NaYSeTe (I212121)

NaYSeTe was derived from NaInSeTe (I212121; itself a constructed crystal) by replacing In by Y.

Our DFT code relaxed the cell in PBEsol, with our DFT code's soft PAW datasets, plane waves to 420 eV, Gaussian smearing of 0.02 eV. That geometry also served for the hybrid HSE06 (VASP). A copy was also relaxed with the machine-learned potential SevenNet-0.

Computing times, on virtual CPUs of a shared Intel Xeon server
Method | k-points | One run
PBEsol (our DFT code) | 5×5×5 | 2.6 min on 1 CPU
SCAN+rVV10 (VASP) | 5×5×5 | not given
r2SCAN (our DFT code) | 5×5×5 | 3.2 min on 1 CPU
HSE06 (VASP) | 3×3×3 | not given
MN12-SX (VASP) | 3×3×3 | not given
SevenNet-0 | n/a | 1 s on 1 CPU
One run is the wall time to compute the 8-atom cell from scratch, at fixed geometry with those k-points, plus any analysis of its bands, orbitals and charges, which differs between methods.

The cell's proportions changed by 35% as it relaxed. Spin-orbit coupling is left out of the properties listed below, though the crystal holds Te.

The crystal is orthorhombic (I212121). Its primitive cell in POSCAR format:
NaYSeTe
1.0
-3.7589 3.7724 4.4211
3.7589 -3.7724 4.4211
3.7589 3.7724 -4.4211
Na Se Y Te
2 2 2 2
Direct
0.8244 0.0744 0.75
0.6756 0.4256 0.25
0.4801 0.25 0.7301
0.0199 0.75 0.7699
0.345 0.595 0.75
0.155 0.905 0.25
0.75 0.9925 0.2425
0.25 0.5075 0.2575

Na has 2 Se at 2.85 and 2 Te at 3.12 Å; Y has 2 Se at 2.69 and 2 Te at 2.96 Å.

Property | Method and value
Band gap (eV) | PBEsol gives 1.92, HSE06 gives 2.74
Formation energy (eV/atom) | PBEsol gives −1.238, SevenNet-0 gives −1.280
Volume per atom (Å³) | PBEsol gives 31.35, SevenNet-0 gives 34.19
Mean static permittivity | PBEsol gives 13.2
Harmonic-mean electron mass (m_e) | PBEsol gives 1.657
Mean electronic permittivity | PBEsol gives 6.28

In PBEsol the gap is indirect; the valence edge is mainly Te p; the conduction edge is mainly Y d. r2SCAN in our DFT code disagrees on the harmonic-mean electron mass, giving 2.213 m_e.

At 0 K, PBEsol finds it unstable against strain.